Relaxed crystal structures

YCr2Ge2 (I4/mmm), relaxed in r2SCAN:
{"group": "I4/mmm", "cell": {"a": 4.045, "c": 11.037}, "sites": [["Y", "2a", 0, 0, 0], ["Cr", "4d", 0, 0.5, 0.25], ["Ge", "4e", 0, 0, 0.3879]]}
